Relaxed structures from a DFT study of an O vacancy near the interface of Al2O3 on 4H-SiC(0001)

They can include metastable forms and reference structures, such as a clean host or a free molecule. Learned potentials proposed many of the starting structures, and made any amorphous part.

A periodic cell (Al50C75H4O80Si75, charge +2), relaxed in r2SCAN:
284
Lattice="11.0974 0 0 -0.4268 11.0892 0 0.2194 0.2714 24.2736" pbc="T T T"
C 8.171 0.78 0.101
C 10.322 3.074 0.228
C 7.308 3.735 0.223
C 4.27 4.441 0.169
C 6.475 6.652 0.2
C 0.441 8.21 0.167
C 5.58 9.615 0.183
C 0.042 0.097 0.287
C 5.166 1.513 0.305
C 3.436 7.511 0.292
C 8.666 8.9 0.256
C 2.564 10.488 0.315
C 2.198 2.341 0.361
C 1.282 5.238 0.372
C 9.452 5.973 0.417
Si 6.477 0.258 0.794
Si 8.6 2.508 0.79
Si 5.597 3.267 0.841
Si 4.738 6.183 0.768
Si 6.885 8.389 0.794
Si 0.451 1.84 0.892
Si 7.722 5.445 0.896
Si 1.7 7.014 0.86
Si 3.929 9.202 0.919
Si 0.847 9.899 0.886
Si 8.988 10.673 0.85
Si 3.483 1.09 0.979
Si 2.628 4.056 0.996
Si 9.908 7.694 0.975
Si 10.695 4.738 1.053
C 6.462 0.297 2.72
C 8.593 2.517 2.724
C 5.593 3.271 2.749
C 4.73 6.228 2.708
C 6.899 8.434 2.717
C 3.464 1.066 2.824
C 0.483 1.804 2.783
C 2.609 4.029 2.844
C 7.725 5.473 2.786
C 1.744 6.973 2.77
C 9.879 7.705 2.834
C 3.881 9.212 2.786
C 0.9 9.925 2.775
C 9.013 10.663 2.752
C 10.71 4.743 2.884
Si 1.747 0.56 3.417
Si 9.859 1.299 3.393
Si 6.884 2.028 3.363
Si 3.904 2.796 3.434
Si 8.988 4.233 3.431
Si 6.011 4.998 3.39
Si 3.041 5.764 3.413
Si 8.156 7.204 3.409
Si 5.181 7.949 3.365
Si 2.177 8.695 3.414
Si 10.287 9.439 3.42
Si 7.307 10.161 3.377
Si 4.338 10.918 3.414
Si 0.902 3.514 3.46
Si 0.055 6.48 3.462
C 1.753 0.557 5.309
C 9.86 1.301 5.296
C 6.875 2.033 5.279
C 3.895 2.784 5.319
C 0.905 3.514 5.337
C 9 4.247 5.324
C 6.014 5.004 5.294
C 3.039 5.752 5.312
C 0.054 6.478 5.345
C 8.156 7.215 5.311
C 5.174 7.955 5.282
C 2.184 8.694 5.312
C 10.292 9.441 5.311
C 7.304 10.164 5.285
C 4.323 10.911 5.305
Si 6.456 0.308 5.919
Si 3.465 1.053 5.921
Si 0.469 1.786 5.929
Si 8.573 2.522 5.931
Si 5.607 3.276 5.918
Si 2.615 4.021 5.933
Si 10.714 4.746 5.947
Si 7.723 5.49 5.929
Si 4.745 6.239 5.933
Si 9.864 7.716 5.941
Si 6.876 8.447 5.931
Si 3.896 9.184 5.931
Si 0.902 9.921 5.937
Si 9.005 10.666 5.923
Si 1.762 6.974 5.952
C 6.446 0.304 7.815
C 3.464 1.054 7.805
C 0.47 1.785 7.814
C 8.569 2.522 7.832
C 5.609 3.281 7.811
C 2.614 4.02 7.822
C 10.716 4.747 7.837
C 7.733 5.497 7.819
C 4.746 6.242 7.835
C 1.764 6.968 7.847
C 9.868 7.721 7.833
C 6.872 8.45 7.837
C 3.89 9.186 7.84
C 0.904 9.912 7.831
C 9.004 10.665 7.816
Si 5.177 1.552 8.421
Si 2.181 2.285 8.413
Si 10.281 3.012 8.442
Si 4.328 4.51 8.437
Si 2.606 10.425 8.449
Si 10.717 11.145 8.435
Si 8.141 0.787 8.453
Si 7.31 3.785 8.457
Si 1.329 5.246 8.457
Si 9.438 5.997 8.45
Si 6.46 6.72 8.472
Si 3.465 7.467 8.486
Si 0.481 8.185 8.477
Si 8.58 8.947 8.466
Si 5.594 9.677 8.484
C 5.172 1.566 10.299
C 2.178 2.291 10.305
C 10.265 3 10.338
C 4.323 4.504 10.341
C 9.458 6.012 10.327
C 10.72 11.137 10.327
C 8.12 0.771 10.37
C 7.316 3.8 10.387
C 1.332 5.231 10.373
C 6.471 6.713 10.37
C 3.459 7.471 10.419
C 0.498 8.171 10.406
C 8.581 8.956 10.368
C 5.582 9.675 10.419
C 2.597 10.445 10.359
Si 3.464 1.096 10.907
Si 0.477 1.78 10.906
Si 8.547 2.498 10.892
Si 5.609 3.281 10.921
Si 2.61 3.996 10.874
Si 10.697 4.744 10.941
Si 6.39 0.321 11.014
Si 7.792 5.54 11.029
Si 4.769 6.229 10.978
Si 1.772 6.92 11.038
Si 9.863 7.726 10.983
Si 6.875 8.431 11.031
Si 3.867 9.215 10.998
Si 0.895 9.916 10.952
Si 9.019 10.673 10.954
H 0.54 1.729 12.384
O 10.634 4.724 12.533
H 4.745 6.169 12.469
O 3.549 1.25 12.577
O 8.378 2.369 12.551
O 5.57 3.213 12.614
O 2.695 3.946 12.568
O 9.763 7.893 12.649
O 6.922 8.278 12.633
O 0.836 9.77 12.624
O 9.213 10.789 12.639
O 6.142 0.448 12.661
O 8.05 5.662 12.679
O 3.678 9.413 12.66
O 1.907 6.833 12.768
Al 3.95 2.919 13.493
Al 9.3 4.263 13.609
Al 8.108 7.397 13.589
Al 2.099 8.761 13.637
Al 4.141 11.099 13.55
Al 6.881 2.367 13.689
Al 10.088 9.428 13.692
Al 9.421 1.157 13.774
Al 2.367 5.258 13.758
O 10.225 2.716 14.082
O 7.691 3.79 14.542
O 4.901 1.833 14.594
O 8.712 8.847 14.646
O 2.673 10.388 14.643
O 7.84 1.054 14.653
O 3.843 4.474 14.662
O 1.841 1.695 14.84
O 3.098 7.787 14.839
O 0.462 9.13 14.849
O 10.556 0.213 14.925
O 1.175 4.583 14.93
Al 0.572 2.848 15.044
O 9.699 5.371 14.982
Al 1 11.069 14.991
O 7.51 6.83 15.241
O 5 10.503 15.283
Al 7.845 5.143 15.713
Al 3.844 9.215 15.72
Al 6.572 11.179 15.828
Al 0.054 5.551 15.956
Al 8.081 8.343 16.241
Al 4.585 1.396 16.259
Al 4.461 4.526 16.339
O 0.988 6.983 16.415
Al 2.829 7.204 16.533
O 10.782 2.404 16.595
Al 0.339 8.655 16.622
Al 10.484 0.651 16.721
O 6.259 4.491 16.68
O 7.308 9.951 16.821
O 0.505 10.81 16.834
O 6.269 1.371 16.896
O 4.558 7.892 16.876
O 2.407 9.03 16.92
O 9.696 8.487 17.131
O 4.262 2.961 17.158
O 8.905 5.08 17.236
O 3.18 5.543 17.201
O 3.35 0.711 17.369
Al 6.707 2.983 17.641
O 0.335 4.731 17.575
Al 9.977 3.589 17.74
O 7.294 7.436 17.764
Al 1.884 10.423 17.88
O 8.395 2.747 18.057
O 9.522 0.282 18.153
Al 5.615 7.807 18.294
Al 1.884 5.058 18.384
Al 8.512 6.321 18.386
Al 3.593 2.095 18.563
O 0.585 8.895 18.583
Al 7.302 10.39 18.642
O 5.661 9.551 18.889
O 2.311 3.31 19.041
Al 9.923 8.738 18.963
Al 9.045 1.573 19.339
O 10.513 2.696 19.262
O 6.044 3.394 19.331
O 9.796 7.019 19.367
O 5.42 6.348 19.476
O 2.471 10.218 19.486
O 7.353 0.857 19.587
O 4.656 1.052 19.591
O 1.729 6.356 19.644
O 8.345 9.313 19.613
Al 4.233 10.209 19.743
O 8.097 5.334 19.776
Al 1.889 8.356 19.75
O 3.666 8.171 19.88
Al 6.428 4.996 19.994
Al 0.926 2.826 20.088
Al 5.995 1.941 20.428
O 1.481 1.33 20.924
Al 9.386 6.16 20.934
Al 4.402 6.94 20.867
O 10.367 9.601 21.032
O 9.591 1.049 21.109
O 0.728 4.162 21.181
Al 1.484 5.829 21.421
Al 8.545 9.148 21.427
Al 11.131 0.246 21.492
O 1.591 8.678 21.503
O 4.404 10.18 21.511
O 4.379 2.624 21.567
O 3.409 5.577 21.572
O 10.96 6.772 21.693
O 8.251 7.34 21.653
O 7.21 2.299 21.797
O 6.434 5.069 21.812
O 5.689 7.817 21.776
O 7.233 10.287 21.942
O 9.26 4.612 22.017
Al 2.953 1.539 22.059
Al 2.926 9.482 22.3
Al 8.25 0.878 22.353
Al 7.659 3.902 22.547
Al 6.84 6.74 22.537
Al 0.008 8.443 22.472
Al 5.717 9.502 22.505
Al 3.936 4.133 22.595
Al 10.873 4.184 22.744
O 2.626 11.083 23.035
O 0.341 0.425 23.132
O 3.609 8.138 23.143
O 9.35 9.103 23.112
O 2.558 2.87 23.155
O 1.226 5.285 23.21
H 5.35 1.787 23.484
H 9.72 6.282 23.602

A periodic cell (Al50C75H4O80Si75, charge +1, net moment 1 μB), relaxed in r2SCAN:
284
Lattice="11.0974 0 0 -0.4268 11.0892 0 0.2194 0.2714 24.2736" pbc="T T T"
C 8.179 0.776 0.138
C 4.236 4.431 0.117
C 10.338 3.089 0.194
C 7.307 3.718 0.206
C 6.482 6.643 0.193
C 0.452 8.187 0.152
C 5.609 9.602 0.214
C 11.092 0.116 0.255
C 5.163 1.486 0.266
C 3.454 7.504 0.298
C 8.676 8.89 0.274
C 2.21 2.291 0.365
C 1.312 5.222 0.385
C 9.458 5.964 0.413
C 2.627 10.356 0.425
Si 4.739 6.166 0.747
Si 6.489 0.251 0.792
Si 8.613 2.505 0.783
Si 5.578 3.25 0.788
Si 6.899 8.377 0.808
Si 0.855 9.9 0.803
Si 3.484 1.01 0.934
Si 0.45 1.837 0.875
Si 7.725 5.43 0.883
Si 1.723 7.002 0.859
Si 8.985 10.665 0.895
Si 2.637 4.02 1.011
Si 10.708 4.73 1.038
Si 9.918 7.682 0.973
Si 3.967 9.165 0.967
C 6.466 0.29 2.723
C 8.607 2.513 2.721
C 5.595 3.257 2.717
C 4.74 6.209 2.699
C 6.91 8.418 2.729
C 0.894 9.924 2.74
C 3.477 1.043 2.808
C 0.488 1.796 2.774
C 7.733 5.459 2.777
C 1.755 6.965 2.768
C 9.892 7.693 2.833
C 3.913 9.186 2.829
C 9.009 10.65 2.781
C 2.621 4.009 2.851
C 10.725 4.736 2.874
Si 1.757 0.551 3.398
Si 9.868 1.293 3.396
Si 6.892 2.022 3.35
Si 3.916 2.771 3.423
Si 9.001 4.226 3.424
Si 6.019 4.979 3.374
Si 3.052 5.75 3.409
Si 8.168 7.19 3.406
Si 5.199 7.924 3.38
Si 2.185 8.693 3.4
Si 10.295 9.43 3.415
Si 7.306 10.15 3.388
Si 4.348 10.907 3.42
Si 0.911 3.502 3.458
Si 0.067 6.471 3.457
C 1.765 0.552 5.3
C 9.874 1.297 5.301
C 6.887 2.028 5.273
C 3.908 2.772 5.314
C 0.916 3.507 5.336
C 9.013 4.241 5.319
C 6.026 4.989 5.283
C 3.05 5.742 5.309
C 0.065 6.469 5.338
C 8.168 7.205 5.307
C 5.187 7.938 5.292
C 2.19 8.69 5.303
C 10.305 9.434 5.308
C 7.31 10.157 5.293
C 4.334 10.908 5.311
Si 6.466 0.305 5.922
Si 3.475 1.047 5.927
Si 0.486 1.781 5.935
Si 8.584 2.519 5.93
Si 5.619 3.266 5.918
Si 2.628 4.01 5.934
Si 10.726 4.739 5.946
Si 7.734 5.48 5.925
Si 4.759 6.222 5.93
Si 1.771 6.966 5.944
Si 9.875 7.708 5.934
Si 6.888 8.437 5.933
Si 3.906 9.178 5.924
Si 0.914 9.919 5.931
Si 9.017 10.66 5.922
C 6.46 0.304 7.818
C 3.475 1.052 7.817
C 0.492 1.784 7.826
C 8.581 2.521 7.832
C 5.621 3.275 7.814
C 2.629 4.011 7.826
C 10.729 4.743 7.834
C 7.744 5.49 7.816
C 4.761 6.228 7.827
C 1.772 6.963 7.836
C 9.877 7.717 7.821
C 6.887 8.443 7.832
C 3.902 9.183 7.829
C 0.92 9.916 7.822
C 9.021 10.664 7.816
Si 5.189 1.549 8.434
Si 2.204 2.287 8.448
Si 10.295 3.01 8.445
Si 4.34 4.502 8.449
Si 9.45 5.995 8.446
Si 10.735 11.143 8.44
Si 8.158 0.788 8.455
Si 7.319 3.781 8.464
Si 1.344 5.236 8.459
Si 6.472 6.714 8.468
Si 3.479 7.458 8.46
Si 0.488 8.193 8.461
Si 8.594 8.945 8.461
Si 5.608 9.672 8.474
Si 2.62 10.422 8.456
C 5.189 1.562 10.312
C 10.281 3 10.338
C 9.466 6.016 10.321
C 10.742 11.139 10.33
C 8.142 0.776 10.37
C 2.211 2.298 10.363
C 7.324 3.8 10.396
C 4.34 4.5 10.353
C 1.345 5.227 10.368
C 6.481 6.712 10.365
C 3.471 7.458 10.366
C 0.498 8.192 10.372
C 8.594 8.959 10.359
C 5.597 9.67 10.399
C 2.617 10.438 10.371
Si 0.494 1.782 10.914
Si 8.561 2.506 10.902
Si 10.709 4.749 10.938
Si 6.416 0.314 11.002
Si 3.497 1.08 10.96
Si 5.617 3.274 10.957
Si 2.634 4.021 10.955
Si 7.801 5.543 11.034
Si 4.773 6.23 10.962
Si 1.764 6.942 10.971
Si 9.877 7.73 10.975
Si 6.889 8.433 11.018
Si 3.884 9.182 10.964
Si 0.913 9.918 10.973
Si 9.038 10.673 10.953
H 0.537 1.711 12.39
O 10.61 4.729 12.522
H 4.731 6.202 12.458
O 6.195 0.406 12.645
O 3.63 1.163 12.637
O 8.398 2.403 12.564
O 5.57 3.181 12.644
O 2.774 4.042 12.641
O 1.845 6.931 12.643
O 9.779 7.902 12.64
O 6.938 8.29 12.619
O 3.73 9.286 12.631
O 9.233 10.787 12.631
O 8.044 5.677 12.682
O 0.866 9.778 12.653
Al 4.257 10.902 13.522
Al 3.94 2.874 13.603
Al 9.317 4.225 13.607
Al 8.125 7.417 13.575
Al 2.159 8.578 13.619
Al 6.873 2.369 13.737
Al 10.137 9.43 13.702
Al 9.479 1.158 13.756
Al 2.567 5.469 13.91
O 10.296 2.707 14.05
O 7.916 1.072 14.644
O 7.713 3.786 14.568
O 8.732 8.863 14.637
O 2.758 10.2 14.623
O 1.962 1.702 14.75
O 4.998 1.901 14.734
O 2.944 7.163 14.695
O 3.899 4.384 14.773
O 10.67 0.2 14.875
O 1.249 4.605 14.898
O 0.487 9.062 14.865
Al 1.116 11.04 14.905
Al 0.68 2.875 14.966
O 9.722 5.337 14.988
O 5.19 10.401 15.092
O 7.537 6.841 15.238
Al 7.876 5.16 15.693
Al 6.634 11.173 15.777
Al 0.108 5.522 15.906
Al 3.885 9.658 16.065
Al 8.099 8.35 16.228
Al 4.669 1.476 16.427
Al 4.449 4.446 16.441
Al 2.926 7.216 16.45
O 10.862 2.465 16.525
O 1.023 6.896 16.506
Al 0.396 8.545 16.613
Al 10.664 0.707 16.66
O 6.248 4.454 16.715
O 4.562 8.091 16.838
O 2.32 8.913 16.837
O 7.365 9.967 16.817
O 0.737 11.005 16.76
O 6.38 1.372 16.904
O 9.729 8.432 17.112
O 3.473 11.132 17.072
O 8.853 5.09 17.236
O 3.286 5.612 17.23
O 4.229 2.897 17.419
Al 6.819 2.98 17.572
O 0.323 4.759 17.552
Al 9.99 3.628 17.674
O 7.261 7.483 17.784
Al 1.973 10.395 17.825
O 8.458 2.717 18.032
O 9.759 0.267 18.084
Al 1.86 5.257 18.307
Al 5.551 7.881 18.329
Al 8.498 6.355 18.374
O 0.611 8.979 18.55
Al 7.375 10.323 18.608
Al 9.98 8.732 18.926
O 5.723 9.613 18.959
O 2.382 3.668 19.071
O 10.521 2.836 19.205
Al 9.28 1.512 19.283
Al 4.035 2.805 19.303
O 5.986 3.371 19.369
O 9.809 7.017 19.361
O 7.581 0.799 19.466
O 5.415 6.35 19.486
O 2.506 10.271 19.457
O 1.699 6.529 19.568
O 8.456 9.343 19.615
O 4.835 1.108 19.728
O 8.094 5.332 19.748
O 3.768 8.234 19.727
Al 1.951 8.41 19.715
Al 4.256 10.278 19.813
Al 0.934 3.104 19.961
Al 6.437 5.03 20.023
Al 6.405 1.772 20.284
O 1.326 1.594 20.719
Al 4.404 7.046 20.85
Al 9.371 6.157 20.922
O 9.731 0.961 21.011
O 0.725 4.367 21.132
O 10.492 9.573 21.113
O 3.844 2.964 21.167
Al 1.479 6.07 21.371
Al 8.609 9.178 21.438
Al 0.307 0.245 21.509
O 3.359 5.765 21.539
O 1.716 8.394 21.512
O 8.241 7.362 21.612
O 4.328 10.22 21.619
O 7.337 2.263 21.743
Al 2.732 1.609 21.811
O 6.48 5.083 21.813
O 10.897 6.753 21.763
O 5.693 7.865 21.777
O 7.274 10.315 21.948
O 9.266 4.617 22.002
O 1.82 11.043 22.19
Al 8.522 0.839 22.39
Al 2.788 9.592 22.449
Al 7.686 3.895 22.532
Al 6.846 6.768 22.524
Al 0.02 8.416 22.471
Al 5.707 9.547 22.534
Al 3.604 4.268 22.557
Al 10.913 4.264 22.703
O 10.937 0.571 23.146
O 9.348 9.055 23.138
O 2.604 2.749 23.171
O 1.394 5.239 23.195
O 3.645 8.229 23.193
H 5.352 1.735 23.439
H 9.717 6.286 23.599

A periodic cell (Al50C75H4O80Si75, charge +1, net moment 1 μB), relaxed in r2SCAN:
284
Lattice="11.0974 0 0 -0.4268 11.0892 0 0.2194 0.2714 24.2736" pbc="T T T"
C 8.151 0.776 0.1
C 4.255 4.426 0.067
C 10.292 3.07 0.24
C 7.288 3.717 0.222
C 6.456 6.658 0.192
C 0.421 8.199 0.16
C 5.56 9.613 0.188
C 0.036 0.1 0.33
C 5.141 1.496 0.288
C 3.429 7.514 0.284
C 8.643 8.911 0.271
C 2.136 2.21 0.395
C 1.262 5.21 0.355
C 9.435 5.968 0.416
C 2.544 10.442 0.37
Si 4.718 6.163 0.734
Si 6.452 0.249 0.791
Si 8.571 2.506 0.799
Si 5.562 3.262 0.796
Si 1.693 6.994 0.839
Si 6.86 8.389 0.794
Si 2.615 3.98 0.866
Si 7.698 5.44 0.883
Si 3.912 9.189 0.938
Si 0.837 9.871 0.923
Si 8.962 10.672 0.853
Si 3.477 1.051 0.983
Si 0.396 1.844 0.951
Si 9.886 7.69 0.971
Si 10.681 4.734 1.06
C 6.446 0.295 2.72
C 8.574 2.512 2.733
C 5.571 3.266 2.726
C 4.715 6.216 2.689
C 6.884 8.431 2.72
C 3.453 1.056 2.836
C 0.459 1.804 2.824
C 2.595 4.007 2.776
C 7.708 5.467 2.779
C 1.732 6.967 2.755
C 9.862 7.703 2.832
C 3.872 9.204 2.802
C 0.877 9.914 2.798
C 9.003 10.669 2.756
C 10.695 4.74 2.888
Si 1.737 0.554 3.431
Si 9.831 1.299 3.418
Si 6.861 2.029 3.361
Si 3.887 2.793 3.421
Si 8.971 4.232 3.434
Si 5.993 4.988 3.377
Si 3.026 5.74 3.381
Si 8.139 7.197 3.408
Si 5.166 7.936 3.365
Si 2.168 8.684 3.421
Si 10.268 9.434 3.432
Si 7.291 10.158 3.379
Si 4.329 10.91 3.424
Si 0.901 3.52 3.458
Si 0.043 6.479 3.458
C 1.745 0.555 5.318
C 9.849 1.302 5.316
C 6.862 2.034 5.281
C 3.883 2.784 5.315
C 0.902 3.517 5.338
C 8.99 4.246 5.327
C 6.005 4.996 5.287
C 3.027 5.74 5.295
C 0.043 6.478 5.34
C 8.145 7.209 5.31
C 5.164 7.945 5.282
C 2.174 8.687 5.315
C 10.278 9.439 5.319
C 7.294 10.163 5.287
C 4.314 10.91 5.314
Si 6.448 0.309 5.927
Si 3.457 1.054 5.934
Si 0.467 1.789 5.943
Si 8.559 2.526 5.944
Si 5.595 3.275 5.926
Si 2.609 4.018 5.945
Si 7.711 5.485 5.936
Si 4.735 6.226 5.928
Si 9.852 7.712 5.945
Si 6.865 8.442 5.933
Si 3.888 9.18 5.932
Si 0.894 9.918 5.941
Si 8.995 10.664 5.935
Si 10.707 4.747 5.95
Si 1.752 6.965 5.951
C 6.445 0.307 7.822
C 3.46 1.055 7.822
C 0.474 1.79 7.829
C 8.561 2.527 7.844
C 5.602 3.28 7.822
C 2.612 4.017 7.837
C 10.712 4.75 7.838
C 7.725 5.493 7.828
C 4.741 6.23 7.83
C 1.755 6.964 7.845
C 9.86 7.719 7.831
C 6.867 8.448 7.836
C 3.888 9.185 7.833
C 0.901 9.917 7.827
C 9.002 10.668 7.824
Si 5.175 1.553 8.442
Si 10.28 3.018 8.448
Si 10.719 11.147 8.445
Si 8.141 0.792 8.465
Si 2.187 2.29 8.454
Si 7.295 3.785 8.485
Si 4.323 4.504 8.467
Si 1.326 5.239 8.475
Si 9.432 5.997 8.461
Si 6.452 6.718 8.477
Si 3.464 7.461 8.471
Si 0.472 8.197 8.473
Si 8.576 8.947 8.47
Si 5.591 9.678 8.485
Si 2.605 10.42 8.459
C 5.177 1.561 10.317
C 10.273 3.01 10.335
C 9.451 6.016 10.338
C 10.73 11.144 10.332
C 8.134 0.78 10.378
C 2.197 2.294 10.366
C 7.303 3.8 10.423
C 4.324 4.497 10.377
C 1.327 5.229 10.388
C 6.463 6.716 10.374
C 3.459 7.461 10.374
C 0.486 8.2 10.387
C 8.581 8.961 10.366
C 5.584 9.679 10.412
C 2.604 10.429 10.365
Si 3.486 1.063 10.946
Si 0.478 1.787 10.912
Si 8.562 2.513 10.9
Si 6.407 0.323 11.013
Si 5.591 3.264 11.009
Si 2.618 4.014 10.974
Si 10.691 4.75 10.964
Si 4.757 6.231 10.976
Si 1.754 6.947 10.985
Si 9.866 7.733 10.982
Si 6.873 8.438 11.025
Si 3.873 9.185 10.989
Si 0.905 9.93 10.987
Si 9.03 10.675 10.963
Si 7.783 5.547 11.057
H 0.497 1.727 12.391
H 4.715 6.205 12.473
O 3.605 1.102 12.608
O 8.456 2.405 12.563
O 10.577 4.706 12.552
O 9.779 7.9 12.646
O 6.924 8.307 12.624
O 3.732 9.283 12.649
O 9.249 10.78 12.639
O 6.22 0.453 12.663
O 5.541 3.123 12.687
O 2.727 4.004 12.657
O 8.02 5.701 12.701
O 1.839 6.939 12.652
O 0.871 9.83 12.674
Al 8.112 7.433 13.573
Al 2.193 8.542 13.643
Al 4.29 10.963 13.611
Al 6.912 2.313 13.657
Al 3.74 2.702 13.699
Al 9.326 4.179 13.667
Al 10.161 9.415 13.71
Al 9.521 1.13 13.78
Al 2.578 5.413 13.932
O 10.304 2.683 14.141
O 7.941 1.04 14.613
O 2.044 1.734 14.597
O 7.716 3.738 14.556
O 8.726 8.883 14.629
O 4.834 1.666 14.746
O 2.958 7.085 14.714
O 2.813 10.179 14.655
O 3.83 4.266 14.808
O 0.532 9.001 14.837
Al 1.183 11.028 14.823
O 10.741 0.179 14.881
O 1.231 4.59 14.901
Al 0.738 2.853 14.962
O 9.689 5.274 15.104
O 5.278 10.309 15.111
O 7.561 6.84 15.235
Al 7.803 5.139 15.676
Al 6.674 11.179 15.788
Al 0.116 5.498 15.928
Al 3.955 9.59 16.076
Al 8.117 8.348 16.224
Al 4.725 1.457 16.513
Al 4.422 4.39 16.456
O 1.023 6.865 16.511
Al 2.917 7.142 16.477
O 11.147 2.378 16.572
O 6.207 4.422 16.576
Al 0.429 8.519 16.596
Al 10.812 0.638 16.705
O 0.89 10.977 16.674
O 6.451 1.443 16.841
O 4.575 7.984 16.801
O 2.359 8.86 16.845
O 7.431 10.003 16.862
O 9.754 8.45 17.048
O 3.608 11.049 17.151
O 8.613 4.82 17.34
O 3.225 5.525 17.288
Al 7.169 3.063 17.405
O 4.168 2.877 17.451
O 0.271 4.744 17.581
O 8.755 2.335 17.705
Al 10.145 3.45 17.68
O 7.253 7.476 17.757
Al 2.035 10.346 17.814
O 9.711 11.163 18.233
Al 5.515 7.795 18.305
Al 1.815 5.141 18.401
Al 8.372 6.241 18.412
O 0.605 8.925 18.538
Al 7.236 10.206 18.639
Al 9.92 8.765 18.845
O 5.601 9.575 18.905
O 6.578 3.311 19.073
Al 9.343 1.35 19.195
O 2.302 3.523 19.208
O 10.588 2.676 19.277
Al 4.002 2.864 19.288
O 9.714 7.013 19.295
O 7.623 0.727 19.41
O 5.415 6.327 19.437
O 2.494 10.311 19.467
O 1.603 6.413 19.642
O 8.375 9.3 19.615
O 4.849 1.258 19.723
O 3.638 8.105 19.652
Al 1.878 8.323 19.701
Al 4.232 10.467 19.712
O 7.954 5.406 19.881
Al 6.263 4.853 20.047
Al 6.486 1.882 20.101
Al 0.969 2.861 20.188
O 4.75 3.883 20.56
Al 4.376 6.999 20.762
Al 9.311 6.195 20.907
O 1.294 1.314 21.013
O 9.551 0.982 21.131
O 10.379 9.589 21.098
O 0.602 4.228 21.196
Al 1.417 5.878 21.417
Al 8.533 9.173 21.436
O 1.612 8.648 21.469
O 4.362 10.158 21.455
Al 10.641 11.302 21.493
O 3.288 5.86 21.616
O 7.221 2.287 21.719
O 10.894 6.799 21.692
O 8.253 7.404 21.706
O 5.66 7.825 21.722
O 6.437 5.115 21.909
O 7.166 10.288 21.916
O 9.2 4.656 22.041
O 3.043 2.885 22.217
Al 4.041 4.326 22.268
Al 2.904 9.518 22.255
Al 8.209 0.857 22.36
Al 7.632 3.921 22.542
Al 6.817 6.773 22.521
Al 0.004 8.437 22.45
Al 5.638 9.483 22.499
Al 2.135 1.504 22.703
Al 10.792 4.245 22.751
O 9.338 9.224 23.135
O 2.575 11.016 23.137
O 0.485 0.618 23.156
O 1.163 5.287 23.211
O 3.679 8.278 23.175
H 5.257 1.745 23.468
H 9.702 6.292 23.602
